Relaxed structures: Pnma SrSnO3(010) on F-43m BN(100)

2 cells of SrSnO3(010) on 10 of BN(100), with [10-1] along [02-1]; the film is strained by −0.2% and −0.2% in the plane and +0.3% along its normal. The learned potential PET-MAD placed the film on the substrate, for up to three pairs of terminations. DFT then relaxed up to 6 Å on each side of the interface, with the rest of the substrate held and the rest of the film rigid, and the same atoms of each slab alone.

The interface (80 B, 80 N, 60 O, 20 Sn and 20 Sr atoms), relaxed in r2SCAN+rVV10:
260
Lattice="-2.5531 7.6592 0 -7.6592 -2.5531 0 0 0 48" pbc="T T F"
B -5.109 0.002 7.339
B -0.003 0.002 7.339
B -7.662 2.555 7.339
B -2.556 2.555 7.339
B -5.109 5.108 7.339
N -7.661 -1.284 7.723
N -5.107 -1.267 7.72
N -7.66 1.286 7.72
N -5.107 1.27 7.723
N -2.554 1.286 7.72
N -7.661 3.823 7.723
N -5.107 3.839 7.72
N -2.554 3.823 7.723
N -5.107 6.376 7.723
N -2.554 6.392 7.72
B -6.383 -1.276 8.627
B -3.828 -1.276 8.628
B -6.382 1.277 8.628
B -3.83 1.277 8.627
B -1.276 1.277 8.628
B -8.935 3.831 8.628
B -6.383 3.83 8.627
B -3.828 3.83 8.628
B -1.277 3.83 8.627
B -3.83 6.383 8.627
N -6.395 0 9.535
N -3.817 0 9.535
N -1.289 0 9.535
N -8.948 2.553 9.535
N -6.37 2.553 9.535
N -3.842 2.553 9.535
N -1.264 2.553 9.535
N -8.923 5.106 9.535
N -6.395 5.106 9.535
N -3.817 5.106 9.535
B -7.658 0.001 10.442
B -5.106 0 10.442
B -2.552 0.001 10.442
B 0 0 10.442
B -7.659 2.553 10.442
B -5.105 2.554 10.442
B -2.553 2.553 10.442
B -7.658 5.107 10.442
B -5.106 5.106 10.442
B -2.552 5.107 10.442
N -7.659 -1.276 11.332
N -5.106 -1.276 11.332
N -7.659 1.276 11.332
N -5.106 1.277 11.332
N -2.553 1.276 11.332
N -7.659 3.83 11.332
N -5.106 3.83 11.332
N -2.553 3.83 11.332
N -5.106 6.383 11.332
N -2.553 6.383 11.332
B -6.383 -1.276 12.234
B -3.83 -1.276 12.234
B -6.383 1.276 12.234
B -3.83 1.276 12.234
B -1.276 1.277 12.234
B -8.936 3.83 12.234
B -6.383 3.83 12.234
B -3.83 3.83 12.234
B -1.276 3.83 12.234
B -3.83 6.383 12.234
N -6.383 0 13.137
N -3.83 0 13.137
N -1.276 0 13.137
N -8.936 2.553 13.137
N -6.383 2.553 13.137
N -3.83 2.553 13.137
N -1.276 2.553 13.137
N -8.936 5.106 13.137
N -6.383 5.106 13.137
N -3.83 5.106 13.137
B -7.659 0 14.039
B -5.106 0 14.039
B -2.553 0 14.039
B 0 0 14.039
B -7.659 2.553 14.039
B -5.106 2.553 14.039
B -2.553 2.553 14.039
B -7.659 5.106 14.039
B -5.106 5.106 14.039
B -2.553 5.106 14.039
N -7.659 -1.276 14.942
N -5.106 -1.276 14.942
N -7.659 1.276 14.942
N -5.106 1.277 14.942
N -2.553 1.276 14.942
N -7.659 3.83 14.942
N -5.106 3.83 14.942
N -2.553 3.83 14.942
N -5.106 6.383 14.942
N -2.553 6.383 14.942
B -6.383 -1.276 15.845
B -3.83 -1.276 15.845
B -6.383 1.276 15.845
B -3.83 1.276 15.845
B -1.276 1.277 15.845
B -8.936 3.83 15.845
B -6.383 3.83 15.845
B -3.83 3.83 15.845
B -1.276 3.83 15.845
B -3.83 6.383 15.845
N -6.383 0 16.747
N -3.83 0 16.747
N -1.276 0 16.747
N -8.936 2.553 16.747
N -6.383 2.553 16.747
N -3.83 2.553 16.747
N -1.276 2.553 16.747
N -8.936 5.106 16.747
N -6.383 5.106 16.747
N -3.83 5.106 16.747
B -5.117 0.002 17.65
B -2.559 -0.01 17.635
B -2.559 2.552 17.639
B -7.648 5.109 17.648
B -2.551 5.113 17.65
B -2.552 7.657 17.641
B -7.66 -0.005 17.65
B -7.65 2.557 17.651
B -5.111 2.551 17.67
B -5.099 5.1 17.653
N -7.673 -1.286 18.538
N -5.112 -1.25 18.545
N -2.58 1.281 18.503
N -7.62 3.821 18.536
N -5.098 6.352 18.541
N -2.534 6.395 18.544
N -7.666 1.276 18.569
N -5.14 1.261 18.575
N -5.084 3.84 18.583
N -2.552 3.837 18.556
B -3.838 1.222 19.43
B -1.34 1.22 19.401
B -8.871 3.885 19.425
B -6.405 -1.302 19.461
B -6.442 1.264 19.514
B -3.79 3.822 19.492
B -1.286 3.836 19.46
B -6.347 3.86 19.5
B -6.378 6.383 19.454
B -3.806 6.408 19.454
N -3.82 0.006 20.32
N -1.348 0.004 20.286
N -3.863 2.53 20.345
N -1.357 2.527 20.313
N -8.884 2.579 20.327
N -8.851 5.115 20.297
N -6.553 -0.009 20.438
N -6.321 2.577 20.449
N -6.38 5.108 20.392
N -3.684 5.118 20.425
B -7.858 -0.344 21
B -2.57 -0.23 20.986
B -7.651 5.424 21.012
B -2.392 5.415 21.05
B -5.06 2.301 21.056
Sn -2.62 1.944 22.154
Sn -7.706 3.211 22.18
O -5.169 -1.696 22.297
O -8.001 -0.885 22.276
O -2.523 -0.648 22.332
O -4.833 1.628 22.271
O -2.234 5.997 22.276
Sn -4.478 5.053 22.381
Sn -6.099 0.064 22.546
O -3.116 3.655 22.863
O -6.038 4.038 23.023
O -7.43 1.519 23.09
Sr -0.303 -0.02 24.187
O -2.702 1.405 24.249
O -4.005 5.428 24.431
O -5.916 -0.146 24.507
O -8.282 3.953 24.474
Sr -6.543 6.066 24.557
Sr -5.181 2.46 24.675
Sr -1.601 4.056 24.681
O -0.658 1.675 26.166
O -7.369 1.852 26.272
O -5.844 4.247 26.271
O -2.441 -0.665 26.365
Sn -2.653 1.315 26.425
Sn -6.506 0.024 26.489
Sn -7.855 3.857 26.468
Sn -4.052 5.217 26.49
O -3.157 3.315 26.582
O -4.676 0.969 26.742
O -5.651 -1.805 26.798
O -2.177 5.933 26.79
Sr -3.952 -1.082 28.499
O -6.91 0.161 28.499
Sr -0.073 0.166 28.499
O -2.418 1.09 28.499
Sr -5.179 2.719 28.499
O -7.524 3.644 28.499
Sr -1.399 4.024 28.499
O -4.357 5.268 28.499
O -5.649 -1.78 30.242
O -4.72 0.947 30.248
O -3.096 3.326 30.242
O -2.167 6.053 30.248
Sn -6.547 0.05 30.525
Sn -2.717 1.326 30.525
Sn -7.824 3.879 30.525
Sn -3.994 5.156 30.525
O -2.337 -0.673 30.808
O -0.715 1.705 30.801
O -7.443 1.88 30.808
O -5.821 4.258 30.801
O -6.183 -0.061 32.551
Sr -0.257 -0.069 32.552
O -3.017 1.563 32.551
Sr -5.363 2.484 32.552
Sr -1.483 3.732 32.551
O -8.123 4.116 32.551
O -3.63 5.045 32.551
Sr -6.589 6.285 32.551
O -2.336 -0.672 34.293
O -0.716 1.707 34.3
O -7.442 1.881 34.293
O -5.822 4.261 34.3
Sn -6.547 0.05 34.577
Sn -2.717 1.326 34.577
Sn -7.824 3.88 34.577
Sn -3.994 5.156 34.577
O -5.651 -1.78 34.86
O -4.719 0.947 34.852
O -3.098 3.326 34.86
O -2.166 6.053 34.852
Sr -3.941 -1.075 36.573
O -6.908 0.144 36.602
Sr -0.073 0.184 36.573
O -2.428 1.087 36.601
Sr -5.179 2.737 36.573
O -7.534 3.64 36.601
Sr -1.388 4.031 36.573
O -4.355 5.25 36.602
O -5.579 -1.762 38.359
O -4.748 1.015 38.36
O -3.026 3.344 38.359
O -2.195 6.121 38.36
Sn -6.561 0.042 38.634
Sn -2.715 1.31 38.632
Sn -7.821 3.863 38.632
Sn -4.008 5.148 38.634
O -2.427 -0.71 38.847
O -0.691 1.613 38.843
O -7.533 1.843 38.847
O -5.797 4.166 38.843
Sr -4.156 -1.362 40.478
Sr -5.275 2.393 40.477
Sr -1.603 3.744 40.478
Sr -2.722 7.499 40.477
O -6.252 -0.005 40.65
O -2.939 1.533 40.648
O -8.045 4.086 40.648
O -3.699 5.101 40.65

The strained slab of Pnma SrSnO3(010) alone (60 O, 20 Sn and 20 Sr atoms), relaxed in r2SCAN+rVV10:
100
Lattice="-2.5531 7.6592 0 -7.6592 -2.5531 0 0 0 32" pbc="T T F"
O -5.621 -1.824 6.791
O -4.737 0.927 6.791
O -3.068 3.283 6.793
O -2.183 6.032 6.792
Sn -6.51 -0.029 7.042
Sn -2.766 1.29 7.042
Sn -7.872 3.844 7.042
Sn -3.958 5.078 7.042
O -2.244 -0.685 7.233
O -0.745 1.757 7.234
O -7.35 1.868 7.235
O -5.851 4.311 7.235
O -6.204 -0.1 9.034
O -3.005 1.493 9.034
Sr -5.357 2.464 8.968
Sr -1.465 3.709 8.966
O -8.112 4.048 9.034
O -3.652 5.009 9.034
Sr -6.569 6.261 8.967
Sr -2.804 7.572 8.967
O -2.344 -0.713 10.76
O -0.708 1.66 10.764
O -7.45 1.84 10.758
O -5.814 4.214 10.763
Sn -6.546 0.017 11.052
Sn -2.709 1.29 11.053
Sn -7.815 3.843 11.052
Sn -3.993 5.123 11.053
O -5.64 -1.814 11.322
O -4.718 0.917 11.317
O -3.087 3.292 11.32
O -2.164 6.023 11.318
Sr -3.948 -1.117 13.066
O -6.906 0.127 13.066
Sr -0.069 0.131 13.066
O -2.414 1.056 13.066
Sr -5.175 2.684 13.066
O -7.52 3.609 13.066
Sr -1.395 3.989 13.066
O -4.353 5.233 13.066
O -5.645 -1.815 14.809
O -4.715 0.912 14.816
O -3.092 3.291 14.809
O -2.162 6.018 14.816
Sn -6.543 0.015 15.092
Sn -2.713 1.291 15.092
Sn -7.819 3.845 15.092
Sn -3.99 5.121 15.092
O -2.333 -0.708 15.376
O -0.711 1.671 15.368
O -7.439 1.845 15.376
O -5.817 4.224 15.368
O -6.179 -0.095 17.118
O -3.013 1.529 17.118
Sr -5.359 2.449 17.119
Sr -1.479 3.697 17.119
O -8.119 4.082 17.118
O -3.626 5.011 17.118
Sr -6.585 6.25 17.119
Sr -2.805 7.555 17.119
O -2.331 -0.707 18.86
O -0.712 1.673 18.868
O -7.438 1.846 18.86
O -5.818 4.226 18.868
Sn -6.543 0.015 19.144
Sn -2.713 1.292 19.144
Sn -7.819 3.845 19.144
Sn -3.99 5.121 19.144
O -5.647 -1.815 19.427
O -4.715 0.912 19.42
O -3.094 3.291 19.427
O -2.162 6.018 19.42
Sr -3.937 -1.11 21.141
Sr -0.069 0.15 21.141
Sr -5.175 2.703 21.141
Sr -1.383 3.996 21.141
O -6.904 0.11 21.169
O -2.424 1.052 21.168
O -7.53 3.605 21.168
O -4.351 5.216 21.169
O -5.575 -1.797 22.926
O -4.744 0.98 22.927
O -3.022 3.309 22.926
O -2.191 6.086 22.927
Sn -6.556 0.007 23.202
Sn -2.711 1.275 23.2
Sn -7.817 3.828 23.2
Sn -4.003 5.113 23.202
O -2.423 -0.745 23.415
O -0.687 1.579 23.41
O -7.529 1.808 23.415
O -5.793 4.132 23.41
Sr -5.271 2.359 25.044
Sr -1.599 3.709 25.046
Sr -6.705 6.262 25.046
Sr -2.718 7.465 25.044
O -6.248 -0.04 25.218
O -2.934 1.498 25.216
O -8.041 4.051 25.216
O -3.695 5.066 25.218

The strained slab of Pnma SrSnO3(010) alone (60 O, 20 Sn and 20 Sr atoms), relaxed in r2SCAN+rVV10:
100
Lattice="-2.5531 7.6592 0 -7.6592 -2.5531 0 0 0 32" pbc="T T F"
O -5.312 0.709 6.787
O -1.744 1.461 6.787
O -6.849 4.015 6.787
O -2.759 5.814 6.787
Sr -7.703 1.679 6.959
Sr -3.954 2.793 6.96
Sr -9.06 5.347 6.96
Sr -5.149 6.784 6.959
O -4.371 -1.397 8.59
O -7.153 -0.581 8.593
O -1.818 3.709 8.59
O -4.601 4.526 8.592
Sn -5.352 0.391 8.8
Sn -1.514 1.685 8.8
Sn -6.62 4.239 8.8
Sn -2.799 5.497 8.8
O -1.211 -0.346 9.076
O -3.546 1.367 9.076
O -6.317 2.208 9.076
O -8.652 3.92 9.075
O -5.45 0.046 10.837
O -1.3 1.973 10.837
O -6.406 4.527 10.837
O -2.896 5.152 10.837
Sr -6.787 -2.096 10.859
Sr -2.938 -0.78 10.858
Sr -8.044 1.772 10.859
Sr -4.234 3.011 10.859
O -1.149 -0.319 12.575
O -3.529 1.305 12.581
O -6.255 2.234 12.575
O -8.635 3.858 12.581
Sn -5.358 0.407 12.858
Sn -1.529 1.683 12.858
Sn -6.635 4.236 12.858
Sn -2.805 5.513 12.858
O -4.462 -1.421 13.142
O -7.188 -0.491 13.134
O -1.909 3.685 13.142
O -4.634 4.615 13.134
O -5.261 0.776 14.884
O -1.753 1.377 14.884
Sr -7.789 1.59 14.884
Sr -3.936 2.92 14.885
O -6.859 3.929 14.884
Sr -9.043 5.473 14.885
O -2.708 5.882 14.884
Sr -5.236 6.696 14.884
O -4.464 -1.421 16.626
O -7.188 -0.489 16.633
O -1.911 3.685 16.626
O -4.635 4.617 16.633
Sn -5.358 0.407 16.91
Sn -1.529 1.683 16.91
Sn -6.635 4.236 16.91
Sn -2.805 5.513 16.91
O -1.147 -0.318 17.193
O -3.529 1.304 17.185
O -6.253 2.235 17.193
O -8.635 3.857 17.185
Sr -6.777 -2.109 18.936
Sr -2.925 -0.779 18.936
O -5.456 0.038 18.935
Sr -8.031 1.774 18.936
O -1.305 1.99 18.936
Sr -4.224 2.998 18.936
O -6.411 4.543 18.936
O -2.903 5.145 18.935
O -1.149 -0.319 20.679
O -3.529 1.305 20.685
O -6.255 2.234 20.679
O -8.635 3.858 20.685
Sn -5.359 0.403 20.953
Sn -1.527 1.685 20.953
Sn -6.633 4.238 20.953
Sn -2.806 5.509 20.953
O -4.447 -1.418 21.243
O -7.181 -0.505 21.237
O -1.894 3.688 21.243
O -4.628 4.601 21.237
O -5.251 0.75 22.969
O -1.736 1.387 22.968
Sr -7.805 1.589 23.04
Sr -3.948 2.929 23.038
O -6.843 3.94 22.968
Sr -9.054 5.482 23.038
O -2.698 5.856 22.969
Sr -5.252 6.695 23.04
O -4.544 -1.454 24.768
O -7.211 -0.408 24.766
O -1.991 3.652 24.768
O -4.658 4.698 24.766
Sn -5.316 0.436 24.967
Sn -1.529 1.63 24.968
Sn -6.635 4.183 24.968
Sn -2.763 5.542 24.967
O -1.171 -0.343 25.215
O -3.525 1.336 25.215
O -6.277 2.21 25.215
O -8.631 3.889 25.215
